Relaxed structures: I4/mmm Ba4As2O(001) on Fm-3m NaI(100)

4 cells of Ba4As2O(001) on 5 of NaI(100), with [100] along [01-3]; the film is strained by −1.8% and −1.8% in the plane and +1.2% along its normal. The learned potential PET-MAD placed the film on the substrate, for up to three pairs of terminations. DFT then relaxed up to 6 Å on each side of the interface, with the rest of the substrate held and the rest of the film rigid, and the same atoms of each slab alone.

The interface (24 As, 48 Ba, 30 I, 30 Na and 12 O atoms), relaxed in r2SCAN+rVV10:
144
Lattice="4.512 9.0239 0 -9.0239 4.512 0 0 0 56" pbc="T T F"
I -9.018 4.511 6.506
I -4.506 4.511 6.506
I 0.006 4.511 6.506
I -4.506 9.023 6.506
I 0.006 9.023 6.506
Na -2.249 2.256 6.679
Na -6.761 6.768 6.679
Na -2.249 6.768 6.679
Na 2.263 6.768 6.679
Na -2.249 11.28 6.679
Na -9.012 4.517 9.716
Na -4.5 4.517 9.716
Na 0.012 4.517 9.716
Na -4.5 9.028 9.716
Na 0.012 9.029 9.716
I -2.253 2.257 9.782
I -6.765 6.769 9.782
I -2.253 6.769 9.782
I 2.259 6.769 9.782
I -2.253 11.281 9.782
I 0 0 12.939
Na -2.256 2.256 12.939
I -4.512 4.512 12.939
I 0 4.512 12.939
Na -6.768 6.768 12.939
Na -2.256 6.768 12.939
Na 2.256 6.768 12.939
I -4.512 9.024 12.939
I 0 9.024 12.939
Na -2.256 11.28 12.939
Na 0 0 16.129
I -2.256 2.256 16.129
Na -4.512 4.512 16.129
Na 0 4.512 16.129
I -6.768 6.768 16.129
I -2.256 6.768 16.129
I 2.256 6.768 16.129
Na -4.512 9.024 16.129
Na 0 9.024 16.129
I -2.256 11.28 16.129
I -4.515 9.02 19.115
Na -2.263 2.252 19.252
Na -6.79 6.651 19.325
Na -2.149 6.742 19.326
Na 2.144 6.77 19.331
Na -2.245 11.379 19.338
I 0.017 4.427 19.373
I -4.443 4.526 19.362
I 4.427 8.996 19.396
I -0.022 9.091 19.374
Na -4.52 8.95 21.961
I -2.29 2.261 22.587
I 1.949 6.048 22.698
I -6.127 6.401 22.671
I -1.933 7.402 22.665
I -2.961 11.54 22.69
Na 0.546 3.481 23.548
Na 3.49 8.463 23.491
Na -3.53 5.076 23.575
Na -0.583 10.001 23.555
Ba -4.547 9.057 25.554
Ba -6.804 4.481 25.708
Ba -0.017 6.745 25.708
Ba -2.275 2.228 26.037
As 1.008 3.379 26.468
As -3.416 5.528 26.477
As 3.372 7.971 26.455
As -1.064 10.127 26.472
O -4.541 9.018 28.11
O -6.796 4.493 28.368
O -0.025 6.751 28.368
Ba -5.752 6.813 28.622
Ba -2.345 7.791 28.63
O -2.281 2.236 28.684
Ba 2.289 5.714 28.651
Ba -3.319 11.204 28.657
Ba -0.032 1.032 28.866
Ba -4.529 3.451 28.855
Ba -1.077 4.489 28.857
Ba 1.017 9.016 28.862
As 1.103 3.367 31.248
As -3.409 5.623 31.248
As 3.359 7.879 31.248
As -1.154 10.135 31.248
Ba -2.284 2.241 31.929
Ba -6.796 4.497 31.929
Ba -0.028 6.753 31.929
Ba -4.54 9.009 31.929
Ba 1.099 3.369 34.533
Ba -3.413 5.625 34.533
Ba 3.355 7.881 34.533
Ba -1.157 10.137 34.533
As -2.287 2.237 35.214
As -6.798 4.493 35.214
As -0.031 6.749 35.214
As -4.543 9.005 35.214
Ba -0.028 1.112 37.595
Ba -4.54 3.368 37.595
O 1.099 3.369 37.591
Ba -1.157 4.497 37.595
O -3.413 5.625 37.591
Ba 2.228 5.624 37.595
Ba -5.669 6.753 37.595
Ba -2.284 7.88 37.595
O 3.355 7.881 37.591
Ba 1.099 9.009 37.595
O -1.157 10.137 37.591
Ba -3.413 11.265 37.595
As -2.281 2.239 39.974
As -6.793 4.495 39.974
As -0.026 6.751 39.974
As -4.537 9.007 39.974
Ba 1.1 3.369 40.655
Ba -3.412 5.625 40.655
Ba 3.356 7.881 40.655
Ba -1.156 10.137 40.655
Ba -2.285 2.241 43.259
Ba -6.797 4.497 43.259
Ba -0.029 6.753 43.259
Ba -4.541 9.009 43.259
As 1.097 3.365 43.94
As -3.414 5.621 43.94
As 3.354 7.877 43.94
As -1.158 10.133 43.94
Ba -0.03 1.115 46.478
Ba -4.542 3.371 46.478
Ba -1.157 4.501 46.471
Ba 2.226 5.627 46.478
Ba -5.669 6.757 46.471
Ba -2.286 7.883 46.478
Ba 1.099 9.013 46.471
Ba -3.413 11.269 46.471
O -2.281 2.244 46.937
O -6.793 4.5 46.937
O -0.025 6.756 46.937
O -4.537 9.012 46.937
As 1.099 3.365 48.746
As -3.413 5.621 48.746
As 3.355 7.877 48.746
As -1.157 10.133 48.746
Ba -2.282 2.254 49.503
Ba -6.794 4.51 49.503
Ba -0.026 6.766 49.503
Ba -4.538 9.022 49.503

The strained slab of I4/mmm Ba4As2O(001) alone (24 As, 48 Ba and 12 O atoms), relaxed in r2SCAN+rVV10:
84
Lattice="4.512 9.0239 0 -9.0239 4.512 0 0 0 38.4" pbc="T T F"
Ba -2.295 2.219 7.331
Ba -6.809 4.474 7.331
Ba -0.042 6.73 7.331
Ba -4.55 8.986 7.331
As 1.087 3.345 8.019
As -3.423 5.602 8.019
As 3.345 7.859 8.019
As -1.169 10.113 8.019
O -2.296 2.219 9.88
O -6.808 4.475 9.881
O -0.04 6.731 9.88
O -4.552 8.987 9.88
Ba -0.108 0.954 10.313
Ba -4.484 3.481 10.312
Ba -1.031 4.406 10.313
Ba 2.284 5.737 10.311
Ba -5.815 6.798 10.311
Ba -2.364 7.723 10.313
Ba 0.954 9.053 10.311
Ba -3.288 11.174 10.312
As 1.086 3.341 12.851
As -3.425 5.597 12.851
As 3.342 7.853 12.851
As -1.17 10.109 12.851
Ba -2.3 2.215 13.532
Ba -6.812 4.471 13.532
Ba -0.044 6.727 13.532
Ba -4.556 8.983 13.532
Ba 1.083 3.343 16.136
Ba -3.429 5.599 16.136
Ba 3.339 7.855 16.136
Ba -1.173 10.111 16.136
As -2.303 2.212 16.817
As -6.814 4.468 16.817
As -0.046 6.723 16.817
As -4.559 8.979 16.817
Ba -0.044 1.086 19.198
Ba -4.556 3.342 19.198
O 1.083 3.343 19.195
Ba -1.173 4.471 19.198
O -3.429 5.599 19.195
Ba 2.212 5.598 19.198
Ba -5.685 6.727 19.198
Ba -2.3 7.854 19.198
O 3.34 7.855 19.195
Ba 1.083 8.983 19.198
O -1.173 10.111 19.195
Ba -3.429 11.239 19.198
As -2.297 2.213 21.578
As -6.809 4.469 21.578
As -0.041 6.725 21.578
As -4.553 8.981 21.578
Ba 1.084 3.343 22.259
Ba -3.428 5.599 22.259
Ba 3.34 7.855 22.259
Ba -1.172 10.111 22.259
Ba -2.301 2.215 24.863
Ba -6.813 4.471 24.863
Ba -0.045 6.727 24.863
Ba -4.557 8.983 24.863
As 1.081 3.34 25.544
As -3.43 5.596 25.544
As 3.338 7.852 25.544
As -1.174 10.108 25.544
Ba -0.046 1.089 28.082
Ba -4.558 3.345 28.082
Ba -1.173 4.475 28.075
Ba 2.21 5.601 28.082
Ba -5.685 6.731 28.075
Ba -2.302 7.857 28.082
Ba 1.083 8.987 28.075
Ba -3.429 11.243 28.075
O -2.297 2.219 28.541
O -6.809 4.474 28.541
O -0.041 6.731 28.541
O -4.553 8.986 28.541
As 1.083 3.339 30.349
As -3.429 5.595 30.349
As 3.339 7.851 30.349
As -1.173 10.107 30.349
Ba -2.298 2.228 31.107
Ba -6.81 4.484 31.107
Ba -0.042 6.74 31.107
Ba -4.554 8.996 31.107
